Relaxed surfaces of CsGaSi9Ti4Hf2Te2 (P-4m2)

Miller indices refer to the conventional cell with roughly a = 3.6 Å, c = 26.2 Å. A slab's termination, or an adsorbate's site, needn't be the most stable one. Unless it was free, the lattice is the bulk crystal's, which may come from another functional.

A (001) slab (2 Cs, 2 Ga, 4 Hf, 18 Si, 4 Te and 8 Ti atoms), relaxed in r2SCAN+rVV10 with the first 32 atoms held:
38
Lattice="5.0906 0 0 0 5.0906 0 0 0 42.5978" pbc="T T F"
Hf 2.545 0 12.5
Hf 0 2.545 12.5
Si 1.273 1.273 14.551
Si 3.818 1.273 14.557
Si 1.273 3.818 14.557
Si 3.818 3.818 14.551
Ti 0 0 16.531
Ti 2.545 2.545 16.531
Si 2.545 0 17.155
Si 0 2.545 17.155
Si 1.273 1.273 18.748
Si 3.818 3.818 18.748
Ti 3.818 1.273 19.245
Ti 1.273 3.818 19.245
Ga 0 0 21.299
Si 2.545 0 21.299
Si 0 2.545 21.299
Ga 2.545 2.545 21.299
Ti 1.273 1.273 23.352
Ti 3.818 3.818 23.352
Si 3.818 1.273 23.85
Si 1.273 3.818 23.85
Si 2.545 0 25.443
Si 0 2.545 25.443
Ti 0 0 26.067
Ti 2.545 2.545 26.067
Si 1.273 1.273 28.041
Si 3.818 1.273 28.047
Si 1.273 3.818 28.047
Si 3.818 3.818 28.041
Hf 2.545 0 30.098
Hf 0 2.545 30.098
Cs 2.545 0 8.259
Te 0 0 11.018
Te 2.545 2.545 11.018
Te 0 0 31.58
Te 2.545 2.545 31.58
Cs 0 2.545 34.339

A (111) slab (5 Cs, 5 Ga, 10 Hf, 45 Si, 10 Te and 20 Ti atoms), relaxed in r2SCAN+rVV10 with the first 33 atoms held:
95
Lattice="5.0906 0 0 2.5453 26.3411 0 0 0 28.6464" pbc="T T F"
Si 1.273 6.095 12.241
Si 3.818 6.101 12.242
Ti 5.091 20.858 12.396
Si 2.545 21.479 12.456
Si 2.545 25.603 12.856
Ga 5.091 25.603 12.856
Si 5.091 3.387 13.257
Ti 2.545 4.008 13.317
Si 3.818 18.77 13.472
Si 6.363 18.764 13.471
Hf 5.091 8.02 13.707
Te 2.545 9.51 13.851
Si 6.363 22.942 13.877
Ti 3.818 23.436 13.925
Cs 5.091 12.31 14.123
Ti 3.818 1.183 14.321
Si 1.273 1.678 14.369
Te 2.545 15.109 14.395
Hf 5.091 16.599 14.539
Si 3.818 5.849 14.774
Si 1.273 5.855 14.775
Ti 2.545 20.612 14.929
Si 5.091 21.233 14.989
Ga 2.545 25.357 15.39
Si 5.091 25.357 15.39
Si 2.545 3.141 15.79
Ti 5.091 3.762 15.85
Si 3.818 18.518 16.004
Si 6.363 18.524 16.005
Hf 2.545 7.774 16.24
Te 5.091 9.264 16.385
Si 3.818 22.696 16.41
Ti 6.363 23.191 16.458
Cs 5.085 13.017 7.685
Te 2.547 9.586 8.135
Si 5.072 3.82 8.189
Ti 2.52 4.323 8.499
Si 3.801 19.452 8.581
Si 6.344 19.476 8.591
Si 6.387 23.469 8.818
Hf 5.093 8.398 8.85
Te 2.537 15.798 8.861
Ti 3.855 23.824 9.025
Si 1.254 2.113 9.235
Ti 3.804 1.762 9.439
Hf 5.082 17.262 9.425
Si 1.264 6.245 9.692
Si 3.84 6.241 9.687
Si 5.077 21.58 9.654
Ti 2.536 21.213 9.963
Si 5.092 25.86 10.028
Ga 2.536 25.837 10.23
Si 2.52 3.564 10.84
Ti 5.108 4.187 10.863
Cs 2.546 12.61 11.015
Si 3.834 19.042 10.972
Si 6.361 19.051 10.979
Hf 2.547 8.239 11.13
Te 5.09 9.847 11.229
Si 3.871 23.127 11.386
Ti 6.387 23.642 11.45
Te 5.092 15.366 11.71
Ti 1.246 1.432 11.816
Si 3.799 1.856 11.912
Hf 2.548 16.842 11.913
Ti 1.277 0.959 16.833
Si 3.857 1.515 16.908
Te 5.09 14.78 17.016
Hf 2.547 16.374 17.108
Cs 2.546 12.012 17.193
Si 1.258 5.579 17.257
Si 3.819 5.578 17.266
Ti 5.1 20.429 17.394
Si 2.515 21.079 17.487
Si 2.526 25.124 17.886
Ga 5.062 25.134 17.856
Ti 2.492 3.398 18.323
Si 3.836 18.367 18.549
Si 5.035 2.984 18.647
Si 6.348 18.367 18.562
Hf 5.065 7.397 18.76
Ti 3.856 22.955 18.963
Si 6.401 22.566 19.207
Ti 3.804 0.676 19.279
Te 2.525 8.871 19.307
Hf 5.09 16.221 19.401
Si 1.275 1.128 19.511
Si 1.233 5.193 19.651
Si 3.778 5.214 19.66
Ti 2.55 20.251 19.788
Te 2.542 15.024 20.108
Si 5.095 20.746 20.065
Si 5.168 24.856 20.281
Ga 2.623 24.943 20.387
Cs 5.076 11.642 20.561

A (112) slab (5 Cs, 5 Ga, 10 Hf, 45 Si, 10 Te and 20 Ti atoms), relaxed in r2SCAN+rVV10:
95
Lattice="5.0906 0 0 0 26.7075 0 0 0 28.192" pbc="T T F"
Cs 5.082 12.708 7.712
Te 2.552 9.175 8.038
Si 2.563 21.74 8.231
Si 1.241 1.848 8.403
Ti 0.015 21.266 8.357
Ti 3.789 1.398 8.534
Hf 0.012 7.985 8.689
Te 2.536 15.404 9.019
Si 1.265 19.103 8.965
Si 3.791 19.104 8.987
Ga 0.086 25.777 9.089
Si 2.633 25.858 9.088
Si 1.269 5.77 9.351
Si 3.814 5.78 9.388
Si 1.292 23.202 9.62
Hf 5.08 16.807 9.727
Si 2.536 3.238 9.862
Ti 3.83 23.506 9.955
Ti 5.083 3.653 10.241
Ti 2.551 20.732 10.717
Si 0.038 21.298 10.814
Ti 1.254 0.862 10.879
Hf 2.534 7.645 10.934
Si 3.769 1.331 10.991
Cs 2.536 12.01 10.996
Te 5.078 9.218 11.176
Si 1.255 18.499 11.393
Si 3.822 18.487 11.391
Si 0.036 25.315 11.589
Ga 2.589 25.315 11.586
Si 1.25 5.415 11.841
Si 3.813 5.428 11.847
Te 5.083 14.702 11.795
Hf 2.536 16.181 12.12
Si 3.83 22.577 12.331
Ti 1.293 23.054 12.382
Si 5.081 2.595 12.544
Ti 2.535 3.228 12.621
Ti 5.084 20.132 13.107
Si 2.547 20.741 13.244
Ti 3.824 0.316 13.324
Si 1.276 0.763 13.416
Hf 5.078 7.197 13.514
Te 2.535 8.647 13.771
Si 1.275 17.906 13.865
Si 3.797 17.909 13.866
Cs 5.079 11.413 14.096
Ga 0.032 24.767 14.096
Si 2.564 24.767 14.096
Si 1.275 4.92 14.327
Si 3.797 4.917 14.326
Te 2.535 14.179 14.421
Hf 5.078 15.629 14.679
Si 1.276 22.063 14.776
Si 2.547 2.085 14.948
Ti 3.824 22.511 14.868
Ti 5.084 2.694 15.085
Ti 2.535 19.599 15.571
Si 5.081 20.231 15.648
Ti 1.293 26.479 15.81
Si 3.83 0.25 15.861
Hf 2.536 6.645 16.072
Si 3.813 17.399 16.345
Te 5.083 8.124 16.397
Si 1.25 17.412 16.351
Si 0.036 24.219 16.603
Ga 2.589 24.219 16.606
Si 1.255 4.328 16.799
Si 3.822 4.339 16.801
Te 5.078 13.609 17.016
Cs 2.536 10.817 17.196
Si 3.769 21.496 17.201
Hf 2.534 15.182 17.258
Ti 1.254 21.964 17.313
Si 0.038 1.529 17.378
Ti 2.551 2.095 17.475
Ti 5.083 19.173 17.951
Ti 3.83 26.028 18.237
Si 2.536 19.588 18.33
Hf 5.08 6.019 18.465
Si 1.292 26.331 18.572
Si 3.814 17.046 18.804
Si 1.269 17.057 18.841
Si 2.633 23.676 19.104
Ga 0.086 23.756 19.103
Si 1.265 3.724 19.227
Si 3.791 3.722 19.205
Te 2.536 7.422 19.173
Hf 0.012 14.841 19.503
Ti 3.789 21.429 19.658
Ti 0.015 1.561 19.835
Si 1.241 20.978 19.789
Si 2.563 1.086 19.962
Te 2.552 13.652 20.154
Cs 5.082 10.118 20.48

A (113) slab (5 Cs, 5 Ga, 10 Hf, 45 Si, 10 Te and 20 Ti atoms), relaxed in r2SCAN+rVV10 with the first 42 atoms held:
95
Lattice="5.0906 0 0 2.5453 27.3072 0 0 0 29.867" pbc="T T F"
Si 6.363 22.367 12.427
Si 1.273 4.694 12.582
Si 3.818 4.699 12.584
Ti 3.818 22.845 12.566
Ti 2.545 19.883 13.029
Si 5.091 1.843 13.077
Cs 2.545 11.163 13.141
Si 5.091 20.482 13.204
Ti 2.545 2.442 13.252
Si 3.818 17.626 13.698
Si 6.363 17.631 13.699
Ti 6.363 26.788 13.715
Te 5.091 13.863 13.927
Si 3.818 27.265 13.854
Hf 2.545 15.3 14.346
Hf 5.091 6.313 14.379
Ga 2.545 24.46 14.363
Si 5.091 24.46 14.363
Te 2.545 7.75 14.798
Si 3.818 21.655 14.871
Si 1.273 3.988 15.028
Si 3.818 3.982 15.026
Ti 6.363 22.133 15.01
Si 2.545 1.132 15.521
Ti 5.091 19.171 15.473
Cs 5.091 10.451 15.584
Si 2.545 19.77 15.648
Ti 5.091 1.731 15.696
Si 3.818 16.92 16.143
Si 6.363 16.914 16.141
Ti 3.818 26.076 16.159
Si 6.363 26.553 16.298
Te 2.545 13.151 16.371
Hf 2.545 5.601 16.823
Hf 5.091 14.589 16.79
Si 2.545 23.749 16.806
Ga 5.091 23.749 16.806
Te 5.091 7.039 17.242
Si 6.363 20.944 17.315
Si 1.273 3.27 17.47
Si 3.818 3.276 17.471
Ti 3.818 21.421 17.454
Si 5.083 3.232 8.19
Ti 2.54 3.655 8.571
Si 1.273 1.361 8.857
Ti 3.833 0.935 9.012
Te 2.556 8.827 9.178
Ga 2.673 25.753 9.394
Si 5.235 25.858 9.386
Hf 5.103 7.549 9.65
Cs 5.094 12.09 9.644
Si 3.847 23.061 9.867
Si 1.274 5.293 10.109
Si 3.845 5.295 10.108
Ti 6.381 23.502 10.207
Si 2.537 21.202 10.614
Si 2.545 2.437 10.724
Ti 5.064 20.685 10.755
Ti 5.121 3.054 10.875
Te 2.547 14.661 11.218
Si 6.333 18.36 11.247
Ti 1.269 0.16 11.26
Si 3.809 18.359 11.294
Si 3.817 0.533 11.449
Hf 2.551 7.002 11.88
Hf 5.092 16.045 11.933
Si 2.559 25.15 11.893
Ga 5.098 25.161 11.879
Te 5.092 8.565 12.253
Ti 2.546 18.503 17.911
Si 5.05 19.123 18.042
Ti 2.505 0.929 18.056
Si 5.044 0.46 18.266
Ti 6.376 25.399 18.5
Cs 2.541 9.606 18.564
Si 3.813 16.245 18.559
Si 6.362 16.248 18.567
Si 3.825 25.814 18.824
Te 5.082 12.362 18.894
Hf 5.069 4.783 19.262
Hf 2.541 13.951 19.296
Si 5.232 23.01 19.295
Ga 2.675 23.155 19.311
Si 1.225 2.427 19.725
Si 3.778 2.463 19.74
Ti 6.371 20.631 19.76
Si 3.811 20.214 19.925
Te 2.526 6.141 20.061
Ti 5.073 17.869 20.205
Si 2.496 18.37 20.609
Si 3.818 15.71 20.987
Si 6.343 15.702 21.003
Hf 5.089 13.43 21.467
Cs 5.077 8.71 21.803
Te 2.541 12.163 21.992

A (112) slab (5 Cs, 5 Ga, 10 Hf, 45 Si, 10 Te and 20 Ti atoms), relaxed in r2SCAN+rVV10 with the first 41 atoms held:
95
Lattice="5.0906 0 0 0 26.7075 0 0 0 29.792" pbc="T T F"
Si 1.273 5.405 12.433
Si 3.818 5.411 12.434
Cs 2.545 11.898 12.397
Si 0 25.252 12.397
Ga 2.545 25.252 12.397
Te 0 14.659 12.933
Si 0 2.612 13.187
Hf 2.545 16.129 13.219
Si 3.818 22.506 13.161
Ti 2.545 3.225 13.306
Ti 1.273 22.994 13.255
Ti 3.818 0.318 14.038
Ti 0 20.086 13.987
Si 1.273 0.806 14.133
Hf 0 7.182 14.075
Si 2.545 20.699 14.106
Te 2.545 8.652 14.36
Si 1.273 4.926 14.933
Si 3.818 4.92 14.932
Cs 0 11.413 14.896
Si 1.273 17.9 14.859
Si 3.818 17.906 14.86
Ga 0 24.767 14.896
Si 2.545 24.767 14.896
Te 2.545 14.174 15.432
Si 2.545 2.127 15.686
Hf 0 15.644 15.718
Si 1.273 22.02 15.659
Ti 0 2.74 15.805
Ti 3.818 22.509 15.754
Ti 2.545 19.601 16.486
Ti 1.273 26.54 16.537
Si 3.818 0.321 16.632
Hf 2.545 6.697 16.573
Si 0 20.214 16.605
Te 0 8.167 16.859
Cs 2.545 10.928 17.395
Si 1.273 17.421 17.359
Si 3.818 17.415 17.358
Si 0 24.282 17.395
Ga 2.545 24.282 17.395
Si 5.088 3.555 8.196
Ti 2.543 4.004 8.536
Te 2.56 9.224 8.676
Cs 5.077 12.54 8.895
Si 1.273 1.746 9.031
Ti 3.834 1.34 9.224
Hf 0.017 7.988 9.258
Ga 0.114 25.604 9.842
Si 2.676 25.717 9.843
Si 1.277 5.779 9.914
Si 3.849 5.781 9.914
Si 1.224 19.017 10.076
Si 3.773 18.983 10.059
Te 2.526 15.273 10.163
Si 1.28 23.004 10.579
Si 2.549 2.991 10.79
Hf 5.066 16.729 10.755
Ti 0.033 3.62 10.883
Ti 3.828 23.444 10.865
Si 5.04 21.111 11.312
Ti 1.268 0.774 11.534
Hf 2.552 7.642 11.523
Ti 2.5 20.671 11.573
Si 3.819 1.157 11.685
Te 0.003 9.237 11.759
Si 1.256 18.408 12.417
Si 3.822 18.411 12.408
Si 1.256 4.418 17.375
Si 3.822 4.416 17.384
Te 0.003 13.59 18.033
Si 3.819 21.669 18.107
Ti 2.5 2.155 18.22
Hf 2.552 15.184 18.269
Ti 1.268 22.053 18.258
Si 5.04 1.715 18.48
Ti 0.033 19.207 18.909
Ti 3.828 26.09 18.927
Hf 5.066 6.097 19.037
Si 2.549 19.835 19.002
Si 1.28 26.53 19.213
Te 2.526 7.553 19.629
Si 1.224 3.81 19.716
Si 3.773 3.843 19.733
Si 1.277 17.047 19.878
Si 3.849 17.046 19.878
Si 2.676 23.817 19.949
Ga 0.114 23.929 19.95
Hf 0.017 14.838 20.534
Ti 3.834 21.486 20.569
Si 1.273 21.08 20.761
Cs 5.077 10.287 20.897
Te 2.56 13.602 21.116
Ti 2.543 18.822 21.256
Si 5.088 19.271 21.596

A (110) slab (5 Cs, 5 Ga, 10 Hf, 45 Si, 10 Te and 20 Ti atoms), relaxed in r2SCAN+rVV10 with the first 38 atoms held:
95
Lattice="5.0906 0 0 0 26.2178 0 0 0 27.8338" pbc="T T F"
Ti 3.818 2.053 12.008
Si 1.273 2.551 12.008
Si 1.273 6.748 12.008
Si 3.818 6.742 12.008
Si 1.273 19.476 12.008
Si 3.818 19.47 12.008
Si 3.818 23.667 12.008
Ti 1.273 24.164 12.008
Ga 0 0 13.281
Si 2.545 0 13.281
Si 2.545 4.144 13.281
Ti 0 4.768 13.281
Hf 2.545 8.799 13.281
Te 0 10.296 13.281
Cs 2.545 13.109 13.281
Te 0 15.922 13.281
Hf 2.545 17.419 13.281
Ti 0 21.45 13.281
Si 2.545 22.074 13.281
Ti 1.273 2.053 14.553
Si 3.818 2.551 14.553
Si 1.273 6.742 14.553
Si 3.818 6.748 14.553
Si 1.273 19.47 14.553
Si 3.818 19.476 14.553
Si 1.273 23.667 14.553
Ti 3.818 24.164 14.553
Si 0 0 15.826
Ga 2.545 0 15.826
Si 0 4.144 15.826
Ti 2.545 4.768 15.826
Hf 0 8.799 15.826
Te 2.545 10.296 15.826
Cs 0 13.109 15.826
Te 2.545 15.922 15.826
Hf 0 17.419 15.826
Ti 2.545 21.45 15.826
Si 0 22.074 15.826
Cs 2.545 13.109 6.81
Te 5.086 9.858 7.574
Te 0.005 16.36 7.574
Si 2.541 4.154 8.184
Si 2.55 22.063 8.184
Ga 0 0 8.263
Si 2.545 0 8.337
Ti 5.085 4.672 8.411
Hf 2.541 8.716 8.411
Hf 2.549 17.502 8.411
Ti 0.005 21.546 8.411
Si 3.844 2.435 9.217
Si 1.247 23.783 9.217
Si 3.799 6.662 9.448
Si 1.291 19.555 9.448
Ti 1.3 2.058 9.489
Si 1.287 6.662 9.459
Si 3.803 19.556 9.459
Ti 3.79 24.159 9.489
Cs 0 13.109 10.07
Te 2.544 10.399 10.634
Te 2.546 15.819 10.634
Hf 0 8.785 10.701
Hf 0 17.433 10.701
Si 0 0 10.763
Ga 2.545 0 10.785
Si 5.053 4.059 10.782
Ti 2.548 4.718 10.811
Ti 2.543 21.5 10.811
Si 0.037 22.159 10.782
Ti 3.848 2.09 17.031
Si 1.331 2.617 17.049
Si 1.289 6.72 17.044
Si 3.814 6.71 17.038
Si 1.276 19.507 17.038
Si 3.801 19.498 17.044
Si 3.759 23.601 17.049
Ti 1.243 24.128 17.031
Ti 5.08 4.667 18.28
Ti 0.01 21.55 18.28
Ga 0 0 18.409
Hf 2.538 8.671 18.356
Hf 2.553 17.547 18.356
Si 2.545 0 18.604
Si 2.532 4.327 18.636
Si 2.558 21.891 18.636
Te 5.084 10.175 18.663
Te 0.007 16.042 18.663
Cs 2.545 13.109 19.438
Ti 1.316 2.123 19.455
Si 1.261 6.576 19.464
Si 3.806 6.56 19.455
Si 3.829 19.642 19.464
Si 1.285 19.658 19.455
Ti 3.775 24.095 19.455
Si 3.845 2.518 19.637
Si 1.245 23.699 19.637

A (101) slab (3 Cs, 3 Ga, 6 Hf, 27 Si, 6 Te and 12 Ti atoms), relaxed in r2SCAN+rVV10 with the first 21 atoms held:
57
Lattice="3.5996 0 0 0 26.4638 0 0 0 26.7714" pbc="T T F"
Ti 1.8 1.055 11.449
Ti 0 3.744 11.818
Hf 1.8 16.523 11.756
Si 0 18.561 12.036
Si 1.8 5.7 12.087
Si 1.8 21.134 12.389
Te 0 9.221 12.57
Ti 0 23.205 12.674
Si 1.8 25.24 12.953
Si 0 1.303 13.3
Te 0 14.794 13.336
Si 1.8 2.881 13.517
Si 1.8 18.31 13.818
Si 0 5.461 13.871
Hf 1.8 7.493 14.15
Ti 0 20.271 14.087
Si 1.8 22.468 14.389
Cs 1.8 11.763 14.736
Ga 0 24.995 14.736
Ti 1.8 0.566 15.015
Hf 1.8 16.033 15.322
Hf 1.8 17.231 8.367
Ti 0 4.172 8.515
Si 1.8 5.998 8.625
Si 0 19.188 8.553
Te 0 9.335 8.709
Si 1.8 21.803 8.799
Ti 0 23.699 9.172
Si 1.8 25.668 9.385
Si 0 1.721 9.613
Te 0 15.377 9.567
Si 1.8 3.257 9.984
Si 0 5.946 10.295
Si 1.8 18.904 10.276
Cs 1.8 12.134 10.382
Hf 1.8 8.008 10.494
Ti 0 20.877 10.554
Si 1.8 22.993 10.84
Ga 0 25.508 11.138
Ti 0 3.211 15.325
Si 1.8 5.148 15.618
Si 0 18.078 15.628
Si 1.8 20.645 15.917
Ti 0 22.672 16.226
Te 0 8.89 16.463
Si 1.8 24.677 16.557
Si 0 0.877 16.813
Te 0 14.434 17.01
Si 1.8 2.428 17.197
Si 0 4.95 17.346
Si 1.8 17.946 17.288
Hf 1.8 6.928 17.472
Ti 0 19.871 17.52
Si 1.8 21.8 17.973
Ti 1.8 0.047 18.327
Ga 0 24.471 18.366
Cs 1.8 11.819 18.681

A (103) slab (4 Cs, 4 Ga, 8 Hf, 36 Si, 8 Te and 16 Ti atoms), relaxed in r2SCAN+rVV10 with the first 29 atoms held:
76
Lattice="3.5996 0 0 0 28.3547 0 0 0 29.793" pbc="T T F"
Te 0 8.15 12.804
Si 1.8 18.003 12.969
Ti 1.8 27.512 12.993
Si 0 4.183 13.117
Ti 0 23.029 13.093
Ti 0 19.833 13.724
Hf 1.8 6.08 13.898
Hf 1.8 15.421 13.852
Si 1.8 24.927 13.875
Ti 0 1.667 14.027
Si 0 17.323 14.636
Si 1.8 21.884 14.568
Si 1.8 3.492 14.779
Si 0 27.286 14.847
Te 0 13.351 14.946
Si 1.8 0.404 15.453
Cs 1.8 10.065 15.539
Ga 0 24.242 15.539
Si 1.8 19.725 15.625
Te 0 6.779 16.132
Si 1.8 16.632 16.298
Ti 1.8 26.141 16.321
Si 0 2.812 16.445
Ti 0 21.658 16.421
Ti 0 18.463 17.052
Hf 1.8 4.709 17.226
Hf 1.8 14.05 17.181
Si 1.8 23.557 17.204
Ti 0 0.296 17.355
Si 0 1.855 8.336
Cs 1.8 12.368 8.271
Si 1.8 3.312 8.733
Ga 0 26.91 8.76
Si 1.8 22.619 9.024
Te 0 9.364 9.218
Ti 1.8 0.551 9.744
Si 1.8 19.313 9.683
Ti 0 24.333 9.747
Si 0 5.445 9.84
Si 1.8 26.269 10.416
Hf 1.8 7.455 10.532
Ti 0 21.248 10.457
Hf 1.8 16.849 10.627
Ti 0 2.987 10.81
Te 0 14.681 11.326
Si 0 18.746 11.27
Si 1.8 23.227 11.268
Si 1.8 4.869 11.432
Si 0 0.221 11.512
Cs 1.8 11.383 12.01
Si 1.8 1.723 12.153
Ga 0 25.625 12.16
Si 1.8 21.064 12.301
Si 0 15.969 17.936
Si 1.8 20.638 17.921
Si 1.8 2.103 18.044
Si 0 25.939 18.147
Te 0 12.021 18.453
Si 1.8 27.415 18.758
Si 1.8 18.466 18.883
Ga 0 22.897 18.898
Ti 1.8 24.798 19.532
Te 0 5.404 19.627
Si 1.8 15.326 19.653
Si 0 1.407 19.755
Ti 0 20.313 19.754
Cs 1.8 8.759 19.981
Ti 0 17.23 20.264
Hf 1.8 3.293 20.369
Ti 0 27.335 20.517
Si 1.8 22.376 20.557
Hf 1.8 12.808 20.679
Si 1.8 18.92 21.148
Si 1.8 0.789 21.31
Si 0 14.858 21.256
Te 0 11.182 22.229

A (100) slab (3 Cs, 3 Ga, 6 Hf, 27 Si, 6 Te and 12 Ti atoms), relaxed in r2SCAN+rVV10 with the first 19 atoms held:
57
Lattice="3.5996 0 0 0 26.2178 0 0 0 25.3789" pbc="T T F"
Si 1.8 0 11.79
Si 0 2.551 11.79
Si 1.8 4.144 11.79
Si 0 6.748 11.79
Hf 1.8 8.799 11.79
Cs 1.8 13.109 11.79
Hf 1.8 17.419 11.79
Si 0 19.476 11.79
Si 1.8 22.074 11.79
Ti 0 24.164 11.79
Ga 0 0 13.589
Ti 1.8 2.053 13.589
Ti 0 4.768 13.589
Si 1.8 6.742 13.589
Te 0 10.296 13.589
Te 0 15.922 13.589
Si 1.8 19.47 13.589
Ti 0 21.45 13.589
Si 1.8 23.667 13.589
Cs 1.8 13.112 7.622
Si 0 2.517 8.107
Si 1.8 4.074 8.138
Si 1.8 22.272 8.145
Si 1.8 0.008 8.198
Si 0 6.605 8.249
Hf 1.8 8.588 8.304
Hf 1.8 17.571 8.302
Si 0 19.553 8.273
Ti 0 24.193 8.268
Te 0 10.318 9.747
Te 0 15.867 9.766
Ga 0 0.042 9.956
Ti 1.8 2.062 10.045
Si 1.8 6.65 10.006
Si 1.8 19.523 9.978
Ti 0 21.554 9.992
Si 1.8 23.71 10.009
Ti 0 4.678 10.062
Si 0 2.502 15.349
Si 1.8 4.144 15.336
Si 1.8 22.061 15.348
Si 0 6.736 15.402
Si 0 19.489 15.411
Ti 0 24.12 15.394
Hf 1.8 8.815 15.48
Hf 1.8 17.412 15.482
Si 1.8 26.183 15.467
Cs 1.8 13.125 16.584
Ti 1.8 2.085 17.041
Ti 0 4.673 17.008
Si 1.8 6.537 17.071
Si 1.8 19.64 17.095
Ti 0 21.549 17.064
Si 1.8 23.485 17.224
Ga 0 0.078 17.269
Te 0 9.867 17.443
Te 0 16.396 17.455

A (102) slab (3 Cs, 3 Ga, 6 Hf, 27 Si, 6 Te and 12 Ti atoms), relaxed in r2SCAN+rVV10 with the first 22 atoms held:
57
Lattice="3.5996 0 0 0 27.1883 0 0 0 26.7437" pbc="T T F"
Si 0 19.257 11.611
Si 0 6.03 11.712
Ga 0 26.235 11.661
Ti 1.8 1.027 12.205
Hf 1.8 8.008 12.255
Si 1.8 21.763 12.299
Te 0 15.353 12.406
Ti 0 3.645 12.924
Ti 0 23.778 12.853
Si 1.8 18.775 13.345
Si 1.8 5.548 13.446
Cs 1.8 12.164 13.397
Si 1.8 25.759 13.397
Ti 0 20.684 13.87
Si 0 1.03 14.072
Te 0 8.976 14.387
Si 1.8 2.566 14.494
Hf 1.8 16.321 14.538
Si 1.8 22.822 14.457
Si 0 18.304 15.083
Ga 0 25.282 15.132
Si 0 5.077 15.183
Ga 0 0.079 8.188
Si 0 6.794 8.301
Te 0 16.725 8.814
Ti 1.8 1.945 8.853
Hf 1.8 8.712 8.9
Si 1.8 22.906 8.865
Cs 1.8 13.529 9.158
Ti 0 24.684 9.386
Ti 0 4.492 9.607
Si 1.8 26.67 9.845
Si 1.8 6.38 9.958
Si 1.8 19.837 10.028
Ti 0 21.717 10.475
Si 0 1.896 10.595
Te 0 10.037 10.693
Hf 1.8 17.285 10.963
Si 1.8 23.776 11.023
Si 1.8 3.462 11.071
Ti 1.8 0.094 15.597
Si 1.8 20.841 15.713
Hf 1.8 7.05 15.835
Te 0 14.3 16.095
Ti 0 2.602 16.333
Ti 0 22.847 16.365
Si 1.8 4.488 16.749
Si 1.8 17.903 16.824
Si 1.8 24.911 16.858
Ti 0 19.837 17.243
Cs 1.8 10.841 17.627
Si 0 27.063 17.593
Hf 1.8 15.593 17.923
Si 1.8 21.61 17.899
Si 1.8 1.352 17.986
Te 0 7.66 17.98
Si 0 17.488 18.479
